Relaxed point defects in Bi2MgO5 (Pbca)

Each is one defect in a periodic cell, named by the atoms that it adds and removes. Nearby atoms may have rearranged, and its site needn't be the most stable one. Unless it was free, the lattice is the bulk crystal's, which may come from another functional.

One interstitial Mg atom (Bi32Mg17O80, charge +1, atomic moments summing to 0.9 μB), loosely relaxed in r2SCAN:
129
Lattice="-11.0113 0 0 -5.5056 0 10.1222 0 16.0309 0" pbc="T T T"
O -3.712 2.274 0.044
O -4.576 10.207 0.011
O -1.22 0.771 0.089
O -10.035 10.21 0.061
O -1.717 8.848 0.189
O -7.216 8.851 0.175
O -7.684 14.303 0.155
O -6.44 0.974 0.282
O -9.294 1.577 0.348
Mg -9.02 15.628 0.956
Bi -7.644 6.994 1.194
Bi -2.141 6.985 1.199
Bi -0.936 14.841 1.191
Bi -6.039 15.071 1.197
Bi -8.891 11.931 1.332
Bi -3.406 11.979 1.322
Mg -2.435 1.681 1.446
Bi -10.324 4.002 1.411
Bi -4.813 4.061 1.403
Mg -11.32 9.627 1.46
Mg -5.805 9.625 1.472
Mg -7.773 1.825 1.586
O -10.86 13.002 1.785
O -5.441 13.153 1.802
O -8.357 5.167 1.962
O -2.861 5.165 1.964
O -11.931 2.747 2.283
O -6.026 7.844 2.306
O -11.544 7.852 2.32
O -7.282 10.71 2.331
O -1.794 10.743 2.305
O -6.375 2.846 2.409
O -7.68 15.969 2.355
O -2.167 0.056 2.53
O -10.302 15.726 2.56
O -9.168 2.774 2.819
O -3.674 2.767 2.778
O -8.781 7.848 2.763
O -3.283 7.86 2.755
O -10.016 10.702 2.756
O -4.543 10.76 2.783
O -4.933 15.903 2.756
O -2.503 13.364 2.913
O -11.104 5.15 3.089
O -8.152 13.174 3.119
O -5.621 5.194 3.163
Mg -10.713 1.52 3.512
Mg -5.158 1.66 3.642
Mg -8.537 9.616 3.627
Mg -3.042 9.642 3.602
Bi -11.609 12.014 3.608
Bi -2.059 3.958 3.722
Bi -6.158 12.013 3.667
Bi -7.587 4.075 3.774
Bi -10.391 6.993 3.867
Bi -4.883 7.009 3.893
Bi -3.337 15.054 3.915
Bi -8.861 14.963 3.951
O -9.364 0.791 4.888
O -11.999 2.136 4.941
O -9.946 8.834 4.914
O -4.432 8.85 4.902
O -3.835 0.842 4.964
O -6.523 2.211 4.984
O -12.753 10.198 5.005
O -7.263 10.239 5.019
O -4.543 13.783 5.002
O -9.206 5.818 5.105
O -3.726 5.806 5.144
O -12.018 7.146 5.236
O -6.532 7.209 5.237
O -10.073 13.809 5.162
O -7.216 15.23 5.207
O -12.77 15.191 5.332
Bi -7.716 1.059 6.207
Bi -11.602 9.016 6.242
Bi -6.079 9.055 6.245
Bi -13.187 1.06 6.276
Bi -10.365 4.053 6.43
Bi -4.839 4.074 6.447
Bi -14.379 12.009 6.407
Bi -8.904 12.015 6.427
Mg -5.811 14.422 6.428
Mg -13.451 6.409 6.519
Mg -7.945 6.43 6.525
Mg -11.338 14.426 6.571
O -13.852 2.96 6.928
O -5.311 10.887 6.947
O -8.404 2.898 6.99
O -10.884 10.856 7.05
O -6.093 0.19 7.278
O -7.292 13.304 7.278
O -11.602 0.191 7.443
O -11.986 5.306 7.396
O -6.466 5.317 7.385
O -13.219 8.184 7.367
O -7.703 8.21 7.366
O -12.794 13.295 7.433
O -4.546 13.316 7.671
O -8.845 0.187 7.771
O -14.722 5.322 7.824
O -9.227 5.307 7.803
O -10.457 8.179 7.81
O -4.963 8.197 7.829
O -10.061 13.256 7.806
O -14.364 0.241 7.852
O -11.161 2.918 8.191
O -13.621 10.875 8.192
O -8.092 10.891 8.209
O -5.546 2.941 8.321
Mg -14.118 14.41 8.507
Mg -8.631 14.408 8.572
Bi -13.108 4.071 8.747
Mg -10.694 6.41 8.673
Mg -5.191 6.415 8.685
Bi -11.636 11.965 8.732
Bi -6.146 12.082 8.695
Bi -7.611 4.069 8.767
Bi -5.078 0.992 8.928
Bi -10.408 1.097 8.946
Bi -14.353 9.033 8.942
Bi -8.838 9.04 8.934
O -15.783 15.027 9.767
O -9.269 7.171 9.942
O -9.997 15.226 9.895
O -14.784 7.181 9.959
O -7.55 13.595 9.984
O -11.985 5.802 10.058
O -6.436 5.796 10.109

One interstitial Bi atom (Bi33Mg16O80, charge +1), loosely relaxed in r2SCAN:
129
Lattice="-11.0113 0 0 -5.5056 0 10.1222 0 16.0309 0" pbc="T T T"
O -1.49 0.568 0.037
O -0.883 5.812 0.086
O -10.011 10.228 0.098
O -4.537 10.222 0.053
O -7.674 14.32 0.122
O -3.566 2.653 0.216
O -7.186 8.868 0.187
O -1.692 8.862 0.212
O -6.236 0.932 0.285
O -9.722 1.366 0.515
Mg -9.081 15.494 0.964
Bi -7.749 2.158 1.21
Bi -7.625 7.007 1.208
Bi -2.133 7.019 1.248
Bi -0.993 14.806 1.249
Bi -5.97 15.061 1.16
Bi -8.866 11.944 1.299
Bi -3.405 11.962 1.285
Mg -2.442 1.736 1.503
Bi -10.431 4.144 1.454
Bi -4.716 4.088 1.509
Mg -5.79 9.642 1.495
Mg -11.317 9.671 1.474
O -10.89 13.046 1.762
O -5.43 13.124 1.802
O -8.33 5.186 2.018
O -2.868 5.22 2.066
O -7.704 0.083 2.25
O -11.962 2.823 2.28
O -6 7.854 2.307
O -7.279 10.744 2.319
O -1.789 10.784 2.323
O -11.534 7.916 2.35
O -10.375 15.643 2.533
O -2.022 0.125 2.569
O -6.319 2.827 2.668
O -2.39 13.532 2.728
O -8.764 7.903 2.757
O -3.292 7.917 2.76
O -10.001 10.779 2.779
O -4.526 10.792 2.82
O -4.877 15.924 2.765
O -9.249 2.874 2.891
O -3.675 2.786 2.966
O -8.102 13.283 2.977
O -11.135 5.248 3.128
O -5.705 5.231 3.316
Mg -10.778 1.502 3.438
Mg -8.512 9.664 3.632
Mg -3.017 9.672 3.638
Bi -11.589 12.055 3.621
Bi -6.135 12.058 3.663
Mg -5.172 1.625 3.796
Bi -13.062 3.961 3.852
Bi -7.644 4.167 3.899
Bi -4.879 7.032 3.92
Bi -10.369 7.071 3.889
Bi -8.837 14.976 3.92
Bi -3.287 15.08 3.918
O -9.356 0.801 4.754
O -12.039 2.107 4.904
O -9.91 8.907 4.933
O -4.378 8.855 4.946
O -4.488 13.707 4.899
O -12.701 10.259 5.013
O -7.218 10.259 5.016
O -7.103 15.247 5.039
O -3.872 0.766 5.067
O -3.678 5.809 5.097
O -9.172 5.882 5.091
O -10.017 13.782 5.124
O -6.515 2.252 5.177
O -12.023 7.254 5.217
O -6.51 7.261 5.278
O -12.777 15.165 5.348
Bi -7.749 0.978 6.178
Bi -13.198 1.079 6.333
Bi -11.565 9.067 6.267
Bi -6.042 9.098 6.263
Mg -5.769 14.387 6.331
Bi -14.285 12.028 6.405
Bi -10.438 4.055 6.506
Bi -4.872 4.108 6.451
Mg -13.476 6.513 6.475
Bi -8.846 11.993 6.458
Mg -7.945 6.47 6.552
Mg -11.187 14.527 6.582
O -13.855 3.036 6.839
O -5.245 10.932 6.934
O -10.839 10.865 7.102
O -8.551 2.707 7.171
O -6.137 0.079 7.259
O -11.996 5.457 7.334
O -7.213 13.285 7.26
O -6.48 5.354 7.397
O -7.679 8.25 7.383
O -13.218 8.266 7.361
O -12.685 13.323 7.409
O -8.93 15.849 7.373
O -11.678 0.24 7.455
O -4.446 13.396 7.612
O -9.236 5.311 7.801
O -14.767 5.427 7.761
O -10.418 8.203 7.823
O -9.99 13.228 7.82
O -4.963 8.255 7.878
O -14.388 0.346 8.008
O -11.276 3.076 8.242
O -13.609 10.937 8.25
O -5.588 2.869 8.331
O -8.022 10.921 8.267
Mg -13.99 14.483 8.434
Mg -8.572 14.381 8.598
Bi -13.118 4.219 8.672
Mg -10.673 6.442 8.682
Mg -5.217 6.458 8.702
Bi -6.019 12.158 8.681
Bi -7.635 4.049 8.786
Bi -11.594 12.026 8.752
Bi -5.249 0.875 8.92
Bi -10.158 1.187 8.86
Bi -14.328 9.065 8.969
Bi -8.802 9.066 8.955
O -15.931 14.894 9.819
O -9.228 7.182 9.945
O -9.91 15.118 9.944
O -11.989 5.834 10.037
O -14.766 7.202 9.972
O -7.488 13.581 10.027

One interstitial Bi atom (Bi33Mg16O80, charge +3), loosely relaxed in r2SCAN:
129
Lattice="-11.0113 0 0 -5.5056 0 10.1222 0 16.0309 0" pbc="T T T"
O -1.457 0.525 0.057
O -0.873 5.775 0.101
O -10.007 10.229 0.091
O -4.529 10.221 0.055
O -7.658 14.353 0.101
O -6.312 0.967 0.206
O -1.68 8.848 0.196
O -7.183 8.856 0.178
O -9.727 1.353 0.485
Mg -9.082 15.481 0.964
Bi -7.618 7.007 1.207
Bi -2.135 7.017 1.234
Bi -5.992 15.084 1.161
Bi -7.829 2.158 1.269
Bi -8.883 11.932 1.282
Bi -3.389 11.95 1.278
Bi -0.985 14.792 1.269
Mg -2.479 1.67 1.433
Bi -10.467 4.173 1.449
Bi -4.775 4.131 1.473
Mg -5.797 9.647 1.483
Mg -11.313 9.657 1.465
O -5.399 13.166 1.741
O -10.893 13.047 1.778
O -8.332 5.175 2.001
O -2.882 5.202 2.024
O -7.698 0.125 2.239
O -11.987 2.805 2.24
O -11.53 7.897 2.341
O -6.006 7.872 2.318
O -7.285 10.766 2.291
O -1.785 10.769 2.325
O -10.359 15.663 2.544
O -2.009 0.123 2.587
O -6.305 2.877 2.607
O -4.865 15.947 2.711
O -3.676 2.758 2.801
O -8.759 7.879 2.772
O -3.274 7.905 2.767
O -9.997 10.778 2.773
O -4.535 10.802 2.813
O -2.381 13.528 2.761
O -9.259 2.882 2.943
O -8.087 13.365 2.913
O -11.172 5.232 3.146
O -5.653 5.251 3.181
Mg -10.804 1.497 3.447
Mg -8.508 9.657 3.628
Mg -3.021 9.673 3.636
Bi -11.594 12.024 3.635
Bi -6.141 12.064 3.631
Mg -5.15 1.65 3.72
Bi -2.095 3.941 3.785
Bi -7.62 4.22 3.879
Bi -4.865 7.048 3.916
Bi -10.381 7.072 3.895
Bi -8.87 14.972 3.94
Bi -3.289 15.081 3.908
O -9.392 0.784 4.831
O -12.03 2.116 4.927
O -9.919 8.903 4.928
O -4.519 13.742 4.879
O -3.852 0.806 5.005
O -4.37 8.862 4.952
O -12.699 10.245 5.018
O -7.183 10.269 4.978
O -6.475 2.28 5.097
O -3.72 5.793 5.123
O -9.173 5.856 5.078
O -10.028 13.775 5.145
O -7.164 15.274 5.095
O -12.006 7.212 5.25
O -6.505 7.237 5.263
O -12.787 15.187 5.385
Bi -7.723 1.068 6.157
Bi -13.197 1.081 6.319
Bi -11.568 9.053 6.276
Bi -6.043 9.095 6.257
Mg -5.785 14.394 6.331
Bi -10.385 4.068 6.408
Bi -14.328 11.987 6.403
Bi -4.885 4.08 6.485
Mg -13.473 6.472 6.488
Mg -7.951 6.48 6.543
Bi -8.844 12.003 6.491
Mg -11.273 14.436 6.565
O -13.864 3.008 6.871
O -8.483 2.849 7.027
O -5.285 10.928 6.966
O -10.827 10.864 7.102
O -6.131 0.116 7.22
O -7.246 13.347 7.296
O -6.488 5.346 7.426
O -11.988 5.36 7.356
O -13.201 8.222 7.377
O -7.694 8.27 7.353
O -12.727 13.284 7.405
O -11.624 0.177 7.471
O -4.474 13.383 7.588
O -8.858 0.127 7.654
O -9.249 5.314 7.779
O -14.749 5.371 7.818
O -10.416 8.194 7.826
O -10.009 13.274 7.831
O -4.957 8.226 7.863
O -14.373 0.329 7.968
O -11.192 2.911 8.129
O -13.611 10.909 8.226
O -5.637 2.849 8.337
O -8.035 10.942 8.296
Mg -14.031 14.456 8.427
Mg -8.567 14.433 8.605
Bi -13.126 4.159 8.684
Mg -10.68 6.434 8.685
Mg -5.206 6.446 8.725
Bi -6.041 12.183 8.694
Bi -10.31 1.131 8.847
Bi -7.659 4.062 8.756
Bi -11.606 12.004 8.75
Bi -5.255 0.856 8.915
Bi -14.332 9.048 8.961
Bi -8.799 9.063 8.955
O -15.917 14.873 9.795
O -9.218 7.162 9.933
O -9.934 15.276 9.879
O -14.767 7.194 9.983
O -9.168 2.333 10.097
O -11.972 5.795 10.064
O -7.551 13.609 10.068

One interstitial Bi atom (Bi33Mg16O80, charge +5), loosely relaxed in r2SCAN:
129
Lattice="-11.0113 0 0 -5.5056 0 10.1222 0 16.0309 0" pbc="T T T"
O -6.516 0.66 0.128
O -9.909 10.202 0.063
O -3.784 2.187 0.197
O -6.998 8.705 0.186
O -0.649 1.002 0.304
O -2.04 9.134 0.294
Bi -10.481 5.935 0.884
Bi -10.885 2.865 1.138
Bi -2.511 7.178 1.083
Bi -11.358 15.004 1.174
Bi -5.823 14.981 1.172
Mg -5.729 9.735 1.342
Mg -7.932 1.385 1.409
Bi -5.048 3.931 1.357
Bi -7.328 6.903 1.396
Mg -11.286 9.639 1.412
Bi -8.822 11.998 1.383
Bi -3.155 12.071 1.522
O -8.453 5.066 1.695
O -2.935 5.178 1.701
Mg -2.978 1.342 1.815
O -10.813 13.11 1.942
O -11.477 7.658 1.952
O -5.078 13.304 2.147
O -2.113 15.623 2.202
O -6.643 2.649 2.345
O -7.19 10.767 2.251
O -7.531 15.671 2.28
O -1.643 10.702 2.443
O -4.66 0.063 2.615
O -12.35 2.338 2.62
O -6.133 8.189 2.598
O -4.419 10.715 2.603
O -9.465 2.437 2.673
O -8.83 7.657 2.742
O -9.921 10.679 2.685
O -10.313 15.812 2.789
O -3.977 2.91 2.944
O -6.015 5.529 2.856
O -3.289 7.849 2.86
O -11.166 5.209 3.005
O -8.038 13.055 3.269
O -2.486 13.039 3.365
Bi -8.008 3.895 3.486
Mg -8.456 9.513 3.496
Bi -2.243 4.107 3.625
Mg -3.044 9.664 3.656
Bi -6.066 11.929 3.678
Bi -11.446 11.951 3.743
Mg -5.344 1.608 3.753
Mg -10.885 1.397 3.878
Bi -8.682 14.974 3.911
Bi -3.211 14.985 3.898
Bi -10.514 6.975 3.955
Bi -4.984 7.059 3.974
O -10.08 8.891 4.74
O -9.265 0.784 4.912
O -3.746 0.836 4.856
O -4.46 8.91 4.931
O -3.765 5.73 4.967
O -7.333 10.202 5.014
O -12.87 10.336 5.131
O -12.507 15.409 5.12
O -6.564 2.298 5.203
O -9.37 5.807 5.168
O -12.218 7.286 5.158
O -9.873 13.877 5.209
O -4.381 13.858 5.198
O -7.041 15.321 5.211
O -11.967 2.396 5.291
O -6.398 7.167 5.567
Bi -11.642 9.091 6.2
Bi -7.725 1.022 6.337
Bi -13.198 1.066 6.284
Bi -6.064 9.185 6.312
Bi -8.736 12.114 6.332
Bi -14.322 12.128 6.392
Bi -5.041 3.912 6.473
Mg -13.639 6.447 6.483
Mg -11.142 14.597 6.513
Bi -10.547 4.016 6.58
Mg -8.187 6.459 6.557
Mg -5.675 14.496 6.557
O -10.723 10.868 6.95
O -5.303 11.042 6.88
O -6.794 5.084 7.183
O -14.204 2.606 7.314
O -8.717 2.636 7.344
O -12.193 5.318 7.336
O -12.616 13.347 7.261
O -7.175 13.325 7.329
O -11.635 0.228 7.466
O -13.109 8.152 7.451
O -10.309 8.151 7.543
O -6.181 0.11 7.554
O -7.546 8.114 7.554
O -14.39 15.902 7.559
O -8.977 16.021 7.662
O -15.034 5.407 7.765
O -4.845 8.364 7.864
O -9.904 13.242 7.899
O -4.389 13.301 7.9
O -9.385 5.346 7.964
Mg -5.735 6.619 7.97
O -7.985 10.875 8.056
O -5.73 2.828 8.277
O -13.336 10.936 8.319
O -11.328 2.961 8.411
Mg -10.875 6.544 8.616
Bi -11.508 12.053 8.571
Bi -15.724 0.998 8.736
Mg -13.863 14.359 8.716
Mg -8.415 14.443 8.682
Bi -7.808 4.036 8.795
Bi -13.338 4.171 8.81
Bi -8.922 9.211 8.785
Bi -6.02 12.113 8.751
Bi -10.381 1.102 8.908
Bi -14.174 9.029 9.035
O -6.81 6.264 9.696
O -10.371 10.672 9.818
O -6.992 13.943 9.941
O -14.516 7.152 10.032
O -9.717 7.622 10.026
O -12.37 13.536 9.962
O -15.21 15.263 9.974
O -9.75 15.304 9.963
O -14.588 2.121 10.09
O -11.88 5.743 10.094

One interstitial Bi atom (Bi33Mg16O80, charge -1), loosely relaxed in r2SCAN:
129
Lattice="-11.0113 0 0 -5.5056 0 10.1222 0 16.0309 0" pbc="T T T"
O -9.165 2.204 0.022
O -7.299 13.803 0.022
O -0.696 5.506 0.064
Bi -5.173 7.608 0.067
O -9.947 10.275 0.067
O -6.581 0.788 0.193
O -3.801 2.145 0.16
O -1.102 8.35 0.243
O -7.141 8.963 0.166
O -0.974 0.906 0.286
O -4.534 10.268 0.261
Bi -11.58 15.024 1.216
Bi -6.101 14.98 1.233
Bi -10.506 3.719 1.276
Bi -7.937 6.89 1.347
Bi -4.938 3.874 1.363
Bi -1.835 6.717 1.389
Bi -3.422 11.93 1.386
Bi -8.887 12.084 1.418
Mg -7.988 1.557 1.479
Mg -2.487 1.598 1.53
Mg -11.071 9.472 1.582
Mg -5.867 9.894 1.659
O -8.655 4.828 1.758
O -2.936 4.965 1.945
O -10.862 13.193 1.963
O -5.363 13.161 1.982
O -1.716 10.718 2.224
O -6.531 2.655 2.33
O -3.486 7.752 2.31
O -2.21 15.846 2.324
O -7.33 10.888 2.395
O -7.721 15.847 2.355
O -12.086 2.636 2.517
O -6.12 8.128 2.468
O -9.29 8.107 2.553
O -9.312 2.544 2.819
O -3.849 2.719 2.849
O -10.007 10.802 2.809
O -10.491 15.823 2.838
O -4.95 15.863 2.76
O -5.868 5.28 2.865
O -11.479 5.519 2.867
O -12.013 8.16 2.906
O -4.466 10.799 2.948
O -8.116 13.216 3.207
O -2.585 13.163 3.175
Mg -2.831 9.417 3.474
Bi -7.783 3.95 3.588
Mg -8.562 9.666 3.644
Mg -10.805 1.533 3.706
Mg -5.285 1.562 3.675
Bi -4.942 6.973 3.727
Bi -11.665 11.993 3.675
Bi -2.255 3.979 3.766
Bi -6.105 12.091 3.815
Bi -8.851 15.02 3.95
Bi -3.335 14.976 3.879
Bi -10.537 7.118 3.966
O -9.095 5.868 4.713
O -3.697 5.744 4.842
O -3.822 0.78 4.903
O -4.183 8.646 4.871
O -7.102 10.186 4.885
O -9.376 0.798 5.006
O -12.742 10.174 5.02
O -6.498 2.228 5.087
O -9.926 8.893 5.052
O -4.582 13.834 5.076
O -11.996 2.143 5.196
O -6.437 7.164 5.175
O -9.998 13.823 5.207
O -12.753 15.171 5.295
O -7.194 15.29 5.263
O -11.818 7.095 5.65
Bi -5.901 9.053 6.12
Bi -13.255 0.974 6.316
Bi -7.708 1.076 6.31
Bi -10.395 3.73 6.292
Mg -7.995 6.523 6.308
Mg -13.732 6.454 6.391
Bi -11.579 9.164 6.398
Bi -14.321 12.084 6.388
Bi -8.78 12.13 6.492
Mg -5.737 14.521 6.525
Bi -5.13 4.006 6.602
Mg -11.294 14.417 6.569
O -12.311 4.925 6.878
O -5.251 10.946 6.905
O -8.467 2.88 7.035
O -10.752 10.972 7.027
O -14.187 2.729 7.091
O -7.604 8.324 7.124
O -6.067 0.241 7.409
O -9.46 5.402 7.385
O -12.718 13.302 7.442
O -7.195 13.437 7.389
O -11.616 0.128 7.462
O -6.655 5.47 7.452
O -13.11 8.042 7.48
Mg -11.178 6.391 7.576
O -4.852 8.224 7.731
O -14.378 0.103 7.835
O -14.87 5.349 7.771
O -4.423 13.372 7.758
O -8.814 0.181 7.876
O -9.961 13.306 7.882
O -10.435 8.207 7.982
O -13.454 10.774 8.021
O -11.162 2.841 8.146
O -7.909 11.086 8.289
O -5.775 2.944 8.374
Bi -13.203 4.074 8.616
Mg -5.275 6.521 8.731
Mg -14.013 14.422 8.714
Mg -8.528 14.446 8.723
Bi -7.977 4.508 8.842
Bi -11.579 12.028 8.8
Bi -6.019 12.179 8.768
Bi -4.931 1.081 8.95
Bi -10.445 1.004 8.98
Bi -14.286 9.062 8.96
Bi -8.321 9.104 8.984
O -11.832 5.956 9.449
O -8.69 6.493 9.803
O -14.859 7.264 9.902
O -15.47 15.24 9.972
O -9.984 15.182 9.983
O -7.223 13.867 10.071

One interstitial Bi atom (Bi33Mg16O80, charge -3), loosely relaxed in r2SCAN:
129
Lattice="-11.0113 0 0 -5.5056 0 10.1222 0 16.0309 0" pbc="T T T"
O -6.728 1.294 0.004
O -9.999 10.255 0.049
O -1.024 0.617 0.062
O -3.628 2.112 0.066
O -1.585 8.804 0.093
O -7.229 8.931 0.192
O -4.399 10.153 0.194
Bi -1.246 2.666 0.43
O -9.752 2.616 0.617
Bi -2.086 6.779 1.132
Bi -7.609 7.055 1.183
Bi -6.329 14.851 1.19
Bi -11.461 14.959 1.2
Bi -4.908 3.813 1.348
Bi -8.877 12.001 1.346
Mg -3.573 0.645 1.432
Mg -11.278 9.601 1.439
Bi -3.338 11.914 1.381
Mg -5.787 9.634 1.476
Mg -8.084 1.818 1.561
O -2.85 4.608 1.741
O -5.268 13.008 1.799
Bi -10.132 4.391 1.884
O -8.052 5.141 1.98
O -10.857 13.121 1.99
O -5.936 7.81 2.235
O -11.451 7.864 2.317
O -7.256 10.775 2.308
O -2.123 15.697 2.312
O -6.586 2.779 2.424
O -1.718 10.652 2.363
O -11.909 2.645 2.566
O -7.528 0.301 2.701
O -3.977 2.355 2.664
O -8.753 7.859 2.741
O -4.801 15.692 2.702
O -10.334 15.963 2.707
O -9.982 10.724 2.796
O -4.492 10.673 2.811
O -7.889 13.482 2.844
O -3.23 7.711 2.881
O -5.385 5.082 3.14
O -9.228 3.007 3.267
O -2.617 13.008 3.277
Mg -5.558 1.301 3.553
O -11.529 5.183 3.645
Mg -3.022 9.541 3.61
Mg -8.513 9.616 3.624
Bi -6.053 12.038 3.61
Bi -2.423 3.717 3.669
Mg -10.655 1.62 3.778
Bi -11.611 11.926 3.755
Bi -7.387 4.073 3.94
Bi -4.85 6.981 3.902
Bi -10.499 7.078 3.916
Bi -3.251 14.903 3.935
Bi -8.737 15.132 3.904
O -9.121 5.803 4.781
O -3.724 0.763 4.853
O -9.892 8.824 4.967
O -4.397 8.849 4.984
O -12.822 10.217 5.022
O -7.231 10.283 4.981
O -9.903 13.821 5.04
O -9.347 0.784 5.067
O -6.394 2.198 5.077
O -6.588 7.334 5.053
O -12.539 15.206 5.129
O -11.973 2.228 5.176
O -4.523 13.808 5.151
O -3.81 5.817 5.27
O -7.164 15.267 5.302
O -12.038 7.293 5.363
Bi -10.5 4.153 6.135
Bi -13.159 0.92 6.246
Mg -8.015 6.607 6.233
Bi -6.065 9.091 6.229
Bi -7.643 1.119 6.334
Bi -11.583 9.142 6.282
Bi -14.427 11.97 6.373
Bi -8.785 12.152 6.447
Bi -4.899 3.974 6.543
Mg -13.508 6.449 6.542
Mg -11.233 14.391 6.451
O -8.476 3.087 6.613
Mg -5.739 14.479 6.562
O -10.785 11.043 6.679
O -6.528 5.468 7.103
O -5.38 10.876 7.07
O -12.722 13.198 7.191
O -14.038 2.572 7.277
O -12.095 5.273 7.296
O -7.742 8.291 7.253
O -11.526 0.119 7.378
O -6.007 0.222 7.356
O -9.396 5.634 7.379
O -13.171 8.163 7.454
O -7.227 13.41 7.451
O -14.277 15.767 7.521
O -4.952 8.156 7.809
O -4.526 13.213 7.804
O -9.979 13.427 7.812
O -8.769 0.368 7.912
O -14.75 5.204 7.91
O -10.52 8.445 7.926
O -10.998 3.049 8.096
O -13.553 10.824 8.101
O -6.025 2.924 8.155
O -8.149 10.969 8.257
Bi -7.859 4.404 8.373
Mg -10.769 6.557 8.526
Bi -11.6 12.008 8.649
Mg -14.05 14.194 8.611
Mg -5.155 6.374 8.672
Mg -8.54 14.578 8.736
Bi -15.601 0.991 8.778
Bi -13.033 4.056 8.8
Bi -6.164 12.09 8.815
Bi -10.543 1.162 8.894
Bi -14.358 9.048 8.934
Bi -8.739 9.046 8.984
O -9.209 7.115 9.732
O -6.345 5.464 9.893
O -12.046 5.934 9.9
O -12.828 13.392 9.878
O -14.804 7.207 9.986
O -15.307 15.066 10.021
O -7.266 13.867 10.107
O -9.933 15.479 10.054

One interstitial Bi atom (Bi33Mg16O80, charge +4, atomic moments summing to 0.9 μB), loosely relaxed in r2SCAN:
129
Lattice="-11.0113 0 0 -5.5056 0 10.1222 0 16.0309 0" pbc="T T T"
O -1.392 0.572 0.083
O -0.866 5.768 0.114
O -10.011 10.227 0.089
O -4.524 10.217 0.063
O -7.636 14.356 0.086
O -6.336 1.004 0.205
O -1.676 8.841 0.191
O -7.185 8.86 0.176
O -9.651 1.329 0.492
Mg -9.078 15.404 0.989
Bi -7.626 7.018 1.199
Bi -2.139 7.028 1.235
Bi -5.989 15.08 1.163
Bi -7.846 2.066 1.333
Bi -8.89 11.911 1.278
Bi -3.389 11.944 1.275
Bi -0.994 14.796 1.279
Mg -2.476 1.688 1.436
Bi -10.491 4.204 1.41
Bi -4.752 4.162 1.441
Mg -5.797 9.642 1.487
Mg -11.315 9.651 1.466
O -5.394 13.17 1.734
O -10.894 13.053 1.769
O -8.342 5.173 1.975
O -2.868 5.204 2.02
O -7.699 0.105 2.25
O -11.982 2.817 2.239
O -11.528 7.885 2.341
O -5.999 7.854 2.31
O -7.289 10.761 2.293
O -1.79 10.762 2.322
O -6.334 2.882 2.535
O -10.364 15.665 2.546
O -2.019 0.134 2.585
O -4.872 15.959 2.702
O -3.694 2.78 2.791
O -8.754 7.873 2.78
O -3.273 7.895 2.783
O -10.001 10.771 2.773
O -4.539 10.807 2.817
O -2.381 13.54 2.763
O -9.224 2.849 2.89
O -8.1 13.399 2.882
O -11.147 5.214 3.156
O -5.646 5.23 3.187
Mg -10.825 1.489 3.443
Mg -8.509 9.655 3.635
Mg -3.027 9.672 3.64
Bi -11.601 12.016 3.632
Bi -6.145 12.064 3.627
Mg -5.146 1.662 3.706
Bi -2.095 3.949 3.785
Bi -7.626 4.267 3.86
Bi -4.869 7.045 3.926
Bi -10.379 7.072 3.9
Bi -3.296 15.087 3.911
Bi -8.899 14.955 3.964
O -9.407 0.787 4.827
O -12.03 2.135 4.925
O -9.917 8.896 4.934
O -4.527 13.752 4.878
O -3.847 0.827 4.994
O -4.378 8.861 4.954
O -12.696 10.238 5.016
O -7.181 10.274 4.981
O -6.493 2.303 5.053
O -9.153 5.845 5.069
O -7.181 15.275 5.093
O -3.736 5.79 5.151
O -10.056 13.757 5.151
O -11.992 7.19 5.265
O -6.515 7.236 5.258
O -12.787 15.201 5.384
Bi -7.722 1.078 6.136
Bi -13.193 1.088 6.313
Bi -11.568 9.05 6.279
Bi -6.046 9.095 6.261
Mg -5.796 14.392 6.33
Bi -10.392 4.083 6.41
Bi -14.335 11.983 6.404
Bi -4.864 4.071 6.499
Mg -13.471 6.464 6.505
Mg -7.944 6.477 6.547
Bi -8.85 11.995 6.499
Mg -11.287 14.432 6.574
O -13.847 2.998 6.916
O -8.485 2.851 7.018
O -5.288 10.923 6.983
O -10.826 10.858 7.106
O -6.12 0.135 7.189
O -7.255 13.351 7.299
O -6.476 5.335 7.423
O -11.994 5.351 7.378
O -13.198 8.217 7.379
O -7.69 8.264 7.359
O -12.735 13.278 7.402
O -11.614 0.195 7.465
O -4.482 13.381 7.588
O -8.838 0.148 7.663
O -9.245 5.318 7.778
O -10.415 8.192 7.828
O -10.019 13.276 7.834
O -14.735 5.344 7.857
O -4.949 8.213 7.853
O -14.363 0.321 7.962
O -11.183 2.937 8.148
O -13.615 10.907 8.223
O -8.038 10.94 8.299
O -5.617 2.84 8.368
Mg -14.032 14.448 8.419
Mg -8.58 14.435 8.589
Bi -13.107 4.144 8.724
Bi -7.66 4.057 8.747
Mg -10.681 6.436 8.687
Mg -5.204 6.444 8.729
Bi -11.611 11.998 8.75
Bi -6.048 12.183 8.692
Bi -10.304 1.151 8.835
Bi -5.232 0.844 8.892
Bi -14.336 9.049 8.953
Bi -8.802 9.062 8.954
O -15.912 14.887 9.79
O -9.221 7.157 9.939
O -9.948 15.312 9.875
O -14.775 7.201 9.986
O -9.162 2.342 10.094
O -11.98 5.789 10.064
O -7.57 13.644 10.071
